Relaxed point defects in W3Mo (Fm-3m)

Each is one defect in a periodic cell, named by the atoms that it adds and removes. Nearby atoms may have rearranged, and its site needn't be the most stable one. Unless it was free, the lattice is the bulk crystal's, which may come from another functional.

Cd in place of one W atom (CdMo16W47), relaxed in r2SCAN:
64
Lattice="-6.3288 6.3288 -6.3288 6.3288 6.3288 -6.3288 6.3288 -6.3288 -6.3288" pbc="T T T"
Mo 6.301 6.301 -15.794
W 1.582 1.582 -14.216
W 4.749 4.749 -14.242
W 7.913 4.739 -14.232
W 4.739 7.913 -14.232
W 6.334 0.001 -12.656
W 3.197 3.197 -12.69
Mo 6.336 3.165 -12.659
W 9.488 3.163 -12.656
W 0.001 6.334 -12.656
Mo 3.165 6.336 -12.659
W 3.163 9.488 -12.656
W 1.582 -1.559 -11.075
W -1.559 1.582 -11.075
Cd 1.582 1.582 -11.075
W 4.723 1.582 -11.075
W 7.911 1.582 -11.075
W 1.582 4.723 -11.075
W 4.754 4.754 -11.077
W 1.582 7.911 -11.075
W 3.197 -0.033 -9.46
Mo 6.336 -0.001 -9.492
W 9.488 0.001 -9.494
W -0.033 3.197 -9.46
Mo 3.192 3.192 -9.465
W 6.334 3.163 -9.494
Mo 9.486 3.165 -9.492
Mo -0.001 6.336 -9.492
W 3.163 6.334 -9.494
Mo 6.328 6.328 -9.501
W 0.001 9.488 -9.494
Mo 3.165 9.486 -9.492
W 4.749 -1.584 -7.909
W 7.913 -1.575 -7.919
W 1.582 1.582 -7.935
W 4.754 1.581 -7.903
W 7.911 1.582 -7.911
W -1.584 4.749 -7.909
W 4.745 4.745 -7.913
W 7.909 4.739 -7.919
W 1.581 4.754 -7.903
W -1.575 7.913 -7.919
W 1.582 7.911 -7.911
W 4.739 7.909 -7.919
Mo 6.301 -3.137 -6.357
Mo -3.137 6.301 -6.357
W 6.296 6.296 -6.362
W 0.001 0.001 -6.324
Mo 3.165 -0.001 -6.321
Mo -0.001 3.165 -6.321
W 3.163 3.163 -6.324
Mo 6.328 3.157 -6.33
Mo 3.157 6.328 -6.33
W 1.582 -1.582 -4.747
W 4.739 -1.575 -4.745
W -1.582 1.582 -4.747
W 1.582 1.582 -4.747
W 4.747 1.582 -4.747
W -1.575 4.739 -4.745
W 1.582 4.747 -4.747
W 4.739 4.739 -4.748
W 3.163 0.001 -3.169
W 0.001 3.163 -3.169
Mo 3.165 3.165 -3.172

Cd in place of one Mo atom (CdMo15W48), relaxed in r2SCAN:
64
Lattice="-6.3288 6.3288 -6.3288 6.3288 6.3288 -6.3288 6.3288 -6.3288 -6.3288" pbc="T T T"
W 4.747 4.747 -17.397
Mo 6.32 6.32 -15.822
W 7.911 1.589 -14.24
W 4.747 4.747 -14.247
W 7.911 4.74 -14.24
W 1.589 7.911 -14.24
W 4.74 7.911 -14.24
Mo 6.338 3.164 -12.666
Mo 3.164 6.338 -12.666
Mo 9.493 0.009 -12.649
W 3.164 3.164 -12.629
Mo 0.009 9.493 -12.649
W 7.911 -1.582 -11.068
W 1.55 1.55 -11.108
W 4.779 1.55 -11.108
W 7.918 1.582 -11.076
W 11.068 1.582 -11.076
W 1.55 4.779 -11.108
W 4.779 4.779 -11.108
W -1.582 7.911 -11.068
W 1.582 7.918 -11.076
W 1.582 11.068 -11.076
W 3.164 0.028 -9.493
Mo 6.338 -0.009 -9.493
W 9.493 0 -9.493
W 0.028 3.164 -9.493
Cd 3.164 3.164 -9.493
W 6.301 3.164 -9.493
Mo -0.009 6.338 -9.493
W 3.164 6.301 -9.493
W 0 9.493 -9.493
W 4.747 -4.74 -7.911
W 4.747 -1.589 -7.911
W 7.911 -1.582 -7.918
W 1.55 1.55 -7.879
W 4.779 1.55 -7.879
W -4.74 4.747 -7.911
W -1.589 4.747 -7.911
W 1.55 4.779 -7.879
W 4.779 4.779 -7.879
W -1.582 7.911 -7.918
W 3.164 3.164 -6.357
W 3.164 -3.164 -6.329
Mo 6.32 -3.164 -6.338
W 0 0 -6.329
Mo 3.164 -0.009 -6.32
W 6.329 0 -6.329
W -3.164 3.164 -6.329
Mo -0.009 3.164 -6.32
Mo -3.164 6.32 -6.338
W 0 6.329 -6.329
W 1.589 -1.582 -4.747
W 4.74 -1.582 -4.747
W -1.582 1.589 -4.747
W 1.582 1.582 -4.74
W -1.582 4.74 -4.747
Mo 3.164 -3.164 -3.164
Mo 0.009 0.009 -3.164
W 3.164 0 -3.164
Mo -3.164 3.164 -3.164
W 0 3.164 -3.164
Mo 3.164 3.164 -3.164
W 1.582 1.582 -1.589
W 0 0 0
